Relaxed structures from a DFT study of N on O's site in amorphous In-Ga-Zn oxide (In:Ga:Zn = 2:2:1)

They can include metastable forms and reference structures, such as a clean host or a free molecule. Learned potentials proposed many of the starting structures, and made any amorphous part.

A periodic cell (Ga28In28NO97Zn14, charge -1), relaxed in HSE06:
168
Lattice="12.8972 0 0 0 12.8972 0 0 0 12.8972" pbc="T T T"
O 9.524 2.349 0.093
O 10.31 5.039 0.203
Ga 8.085 3.517 0.346
O 9.289 7.914 0.439
Zn 0.903 12.457 0.399
O 7.165 10.201 0.529
O 1.957 1.06 0.724
In 5.377 1.337 0.741
Ga 11.303 3.515 0.725
O 11.809 10.737 0.819
O 4.74 12.108 0.873
Ga 10.656 6.716 0.964
O 0.011 4.634 1.102
Ga 10.129 11.492 1.07
Ga 4.274 4.49 1.198
O 12.216 7.605 1.341
O 1.972 8.695 1.452
Ga 8.258 9.014 1.481
In 3.196 10.723 1.457
O 7.095 0.608 1.563
O 4.173 2.748 1.675
O 5.892 5.361 1.673
O 2.806 5.493 1.654
Zn 0.072 9.468 1.745
Zn 6.584 11.689 1.711
O 4.595 9.265 1.963
O 1.331 11.288 2.063
O 10.075 0.101 2.163
O 8.237 3.63 2.187
O 9.403 10.263 2.204
In 8.67 1.615 2.368
Zn 2.572 1.783 2.405
Ga 1.259 4.758 2.398
O 10.999 3.076 2.508
O 10.572 6.223 2.827
In 2.893 7.36 2.818
O 7.267 8.459 2.906
O 1.39 3.134 3.148
O 12.755 0.527 3.234
Zn 9.711 4.529 3.233
Ga 12.115 7.182 3.24
Ga 5.822 9.511 3.344
Ga 6.086 5.583 3.464
O 0.912 6.249 3.455
O 12.171 9.11 3.482
O 6.37 11.255 3.582
Ga 1.264 12.335 3.615
Ga 11.065 0.049 3.715
O 2.924 0.203 3.693
Zn 10.313 9.819 3.845
O 4.452 6.437 3.86
In 12.479 2.583 4.069
O 7.547 1.31 4.283
O 2.411 8.66 4.349
O 5.958 4.014 4.432
O 7.429 6.225 4.471
O 10.516 11.546 4.704
O 10.723 1.489 4.804
O 9.71 8.379 4.917
Ga 6.064 2.307 5.002
Zn 7.487 12.153 5.002
O 5.597 8.889 5.084
In 0.494 9.307 5.137
O 0.912 11.35 5.096
O 9.127 4.101 5.169
In 7.699 8.177 5.152
O 11.983 4.364 5.296
O 12.482 7.349 5.347
O 2.419 4.552 5.44
In 3.934 12.736 5.544
O 4.361 1.891 5.586
In 0.688 5.606 5.621
In 8.979 2.029 5.782
O 0.689 2.073 5.789
In 4.015 5.724 5.784
Ga 3.404 9.004 5.858
Zn 2.486 2.67 6.016
O 4.028 10.698 5.976
In 7.281 4.951 6.144
O 7.771 10.245 6.115
O 5.959 12.356 6.335
Ga 10.51 4.506 6.364
Ga 5.865 10.383 6.356
In 10.879 7.989 6.526
O 8.721 0.115 6.585
O 6.966 2.501 6.677
O 11.858 9.961 6.72
In 10.543 11.903 6.733
O 3.703 7.532 6.901
O 1.719 9.346 6.894
O 7.536 7.205 7.105
In 0.986 11.575 7.15
O 2.574 12.896 7.145
Zn 12.334 1.981 7.206
N 5.445 5.217 7.151
O 10.475 6.072 7.278
O 10.319 2.893 7.376
O 12.215 0.026 7.62
O 1.318 6.058 7.599
Zn 5.609 7.19 7.808
In 7.108 0.441 7.947
In 5.122 3.339 7.957
O 8.33 4.748 7.991
Ga 1.662 7.856 8.035
O 5.947 9.486 8.001
O 2.983 2.958 8.09
Ga 8.884 6.582 8.267
O 9.721 8.395 8.264
In 8.193 9.955 8.273
O 9.956 11.121 8.517
O 5.307 1.293 8.756
Ga 9.088 3.31 8.797
O 12.793 8.073 8.807
In 3.274 0.79 8.9
O 0.014 2.808 8.871
In 1.561 4.359 8.858
In 11.54 9.793 8.863
O 0.506 11.088 9.166
O 7.137 11.623 9.187
O 8.073 1.911 9.376
Zn 5.328 10.696 9.354
O 2.636 8.542 9.472
In 12.716 0.256 9.815
O 5.491 7.37 9.771
O 3.697 11.681 9.805
O 3.145 5.678 9.874
O 5.387 3.655 10.017
O 8.419 6.571 10.106
O 1.751 0.88 10.236
O 10.994 1.373 10.221
O 10.067 4.058 10.212
O 0.037 4.953 10.244
Ga 11.762 3.2 10.306
Ga 3.751 7.375 10.372
In 2.08 10.4 10.391
In 12.622 7.046 10.549
O 8.043 9.286 10.515
Ga 7.05 7.714 10.629
In 6.274 1.898 10.692
Ga 4.029 4.431 10.887
O 11.062 9.653 10.857
Ga 9.531 5.479 11.339
O 10.774 6.878 11.355
Zn 9.664 8.501 11.448
O 5.495 10.595 11.4
O 7.408 0.35 11.495
In 9.417 0.908 11.46
O 2.57 3.52 11.548
In 7.576 11.177 11.456
O 4.472 0.944 11.668
O 0.754 9.287 11.68
O 12.778 12.182 11.686
Ga 4.283 11.977 11.796
Zn 2.457 1.608 11.893
O 1.216 6.625 11.93
Ga 12.197 10.482 11.95
O 3.662 8.213 12.026
O 12.283 3.023 12.084
In 0.906 4.57 12.17
O 7.887 5.058 12.248
O 2.681 11.166 12.318
O 9.523 11.825 12.276
O 4.694 5.2 12.402
O 6.537 7.6 12.402
O 6.495 2.804 12.631
Ga 1.906 8.129 12.623
Ga 6.365 5.867 12.847
Zn 5.372 9.133 12.855
